Relaxed structures: Fm-3m NbN(100) on Pnma AlO2H(100)

4 cells of NbN(100) on 3 of AlO2H(100), with [001] along [001]; the film is strained by −1.0% and −3.5% in the plane and +1.1% along its normal. The learned potential PET-MAD placed the film on the substrate, for up to three pairs of terminations. DFT then relaxed up to 6 Å on each side of the interface, with the rest of the substrate held and the rest of the film rigid, and the same atoms of each slab alone.

The interface (24 Al, 24 H, 24 N, 24 Nb and 48 O atoms), relaxed in r2SCAN+rVV10:
144
Lattice="0 4.3595 0 -8.5021 0 0 0 0 46.08" pbc="T T F"
O -7.793 0.562 7.144
O -4.958 0.562 7.144
O -2.124 0.562 7.144
H -7.792 1.529 7.111
H -4.958 1.529 7.111
H -2.124 1.529 7.111
Al -6.376 4.172 8.15
Al -3.542 4.172 8.15
Al -0.708 4.172 8.15
O -7.793 3.039 8.559
O -4.959 3.039 8.559
O -2.125 3.039 8.559
O -6.376 0.897 9.591
O -3.542 0.897 9.591
O -0.708 0.897 9.591
Al -7.793 1.977 10.06
Al -4.959 1.977 10.06
Al -2.125 1.977 10.06
H -6.378 3.987 10.595
H -3.544 3.987 10.595
H -0.71 3.987 10.595
O -6.376 3.042 10.915
O -3.542 3.042 10.915
O -0.708 3.042 10.915
O -7.794 1.313 11.934
O -4.96 1.313 11.934
O -2.126 1.313 11.934
H -7.794 0.367 12.275
H -4.96 0.367 12.275
H -2.126 0.367 12.275
Al -6.377 2.384 12.77
Al -3.542 2.384 12.77
Al -0.709 2.384 12.77
O -7.794 3.457 13.284
O -4.96 3.457 13.284
O -2.126 3.457 13.284
O -6.377 1.278 14.261
O -3.542 1.278 14.261
O -0.709 1.278 14.261
Al -7.794 0.204 14.775
Al -4.96 0.204 14.775
Al -2.126 0.204 14.775
H -6.377 2.547 15.27
H -3.542 2.547 15.27
H -0.709 2.547 15.27
O -6.377 3.492 15.612
O -3.542 3.492 15.612
O -0.709 3.492 15.612
O -7.794 0.867 16.623
O -4.96 0.867 16.623
O -2.126 0.867 16.623
H -7.794 1.812 16.964
H -4.96 1.812 16.964
H -2.126 1.812 16.964
Al -6.377 4.155 17.459
Al -3.542 4.155 17.459
Al -0.709 4.155 17.459
O -7.794 3.082 17.973
O -4.96 3.082 17.973
O -2.126 3.082 17.973
O -6.377 0.902 18.95
O -3.542 0.902 18.95
O -0.709 0.902 18.95
Al -7.794 1.976 19.464
Al -4.96 1.976 19.464
Al -2.126 1.976 19.464
H -6.377 3.992 19.959
H -3.542 3.992 19.959
H -0.709 3.992 19.959
O -6.377 3.047 20.3
O -3.542 3.047 20.3
O -0.709 3.047 20.3
O -7.774 1.312 21.305
O -4.96 1.307 21.329
O -2.144 1.311 21.305
H -7.794 0.368 21.623
H -4.96 0.359 21.631
H -2.124 0.367 21.623
Al -6.38 2.363 22.177
Al -3.539 2.363 22.177
Al -0.708 2.391 22.162
O -7.784 3.447 22.657
O -4.959 3.429 22.671
O -2.135 3.447 22.657
O -0.709 1.279 23.561
O -6.361 1.289 23.707
O -3.557 1.289 23.707
Al -4.96 0.131 24.126
Al -7.809 0.2 24.093
Al -2.11 0.199 24.093
H -6.409 2.703 24.869
H -3.511 2.703 24.869
O -6.423 3.662 25.081
O -3.496 3.662 25.082
O -0.708 3.985 25.144
H -0.709 3.374 25.927
N -7.083 1.054 27.462
N -2.84 1.054 27.462
N -0.711 3.135 27.548
N -4.962 3.176 27.567
Nb -7.046 3.255 27.82
Nb -2.877 3.256 27.82
Nb -0.711 0.949 27.854
Nb -4.962 0.991 27.888
Nb -7.093 0.918 29.793
Nb -2.831 0.918 29.793
Nb -4.961 3.304 29.828
Nb -0.71 3.314 29.789
N -4.962 1.122 29.989
N -0.711 1.133 29.976
N -7.092 3.096 29.974
N -2.831 3.096 29.974
N -7.088 0.906 32.051
N -2.835 0.906 32.051
N -4.961 3.317 32.077
N -0.71 3.31 32.057
Nb -4.961 1.149 32.255
Nb -0.71 1.146 32.254
Nb -7.091 3.068 32.253
Nb -2.83 3.068 32.253
Nb -7.09 1.026 34.372
N -4.965 1.026 34.372
Nb -2.839 1.026 34.372
N -0.714 1.026 34.372
N -7.09 3.206 34.372
Nb -4.965 3.206 34.372
N -2.839 3.206 34.372
Nb -0.714 3.206 34.372
N -7.088 1.028 36.547
N -2.837 1.028 36.547
N -4.963 3.207 36.547
N -0.712 3.207 36.547
Nb -4.962 1.028 36.766
Nb -0.711 1.028 36.766
Nb -7.087 3.208 36.766
Nb -2.836 3.208 36.766
Nb -7.08 1.024 38.697
Nb -2.829 1.024 38.697
Nb -4.955 3.204 38.697
Nb -0.704 3.204 38.697
N -4.954 1.026 38.995
N -0.703 1.026 38.995
N -7.08 3.206 38.995
N -2.829 3.206 38.995

The strained slab of Fm-3m NbN(100) alone (24 N and 24 Nb atoms), relaxed in r2SCAN+rVV10:
48
Lattice="0 4.3595 0 -8.5021 0 0 0 0 25.6" pbc="T T F"
N -7.085 0.971 7.014
N -2.834 0.971 7.014
N -4.96 3.123 7.014
N -0.709 3.123 7.014
Nb -4.96 0.927 7.392
Nb -0.709 0.927 7.392
Nb -7.086 3.167 7.393
Nb -2.835 3.167 7.393
Nb -7.087 0.848 9.341
Nb -2.836 0.848 9.341
Nb -4.96 3.244 9.341
Nb -0.709 3.243 9.341
N -4.961 1.064 9.509
N -0.71 1.064 9.509
N -7.086 3.028 9.509
N -2.835 3.028 9.509
N -7.088 0.845 11.596
N -2.837 0.844 11.596
N -4.961 3.251 11.594
N -0.71 3.251 11.594
Nb -4.962 1.086 11.784
Nb -0.711 1.086 11.784
Nb -7.086 3.011 11.781
Nb -2.835 3.011 11.781
Nb -7.089 0.949 13.904
N -4.964 0.949 13.904
Nb -2.838 0.949 13.904
N -0.713 0.949 13.904
N -7.089 3.128 13.904
Nb -4.964 3.128 13.904
N -2.838 3.128 13.904
Nb -0.713 3.128 13.904
N -7.087 0.95 16.079
N -2.836 0.95 16.079
N -4.962 3.13 16.079
N -0.711 3.13 16.079
Nb -4.961 0.951 16.298
Nb -0.71 0.951 16.298
Nb -7.086 3.131 16.298
Nb -2.835 3.131 16.298
Nb -7.079 0.947 18.229
Nb -2.828 0.947 18.229
Nb -4.954 3.126 18.229
Nb -0.703 3.126 18.229
N -4.953 0.948 18.527
N -0.702 0.948 18.527
N -7.079 3.128 18.527
N -2.828 3.128 18.527
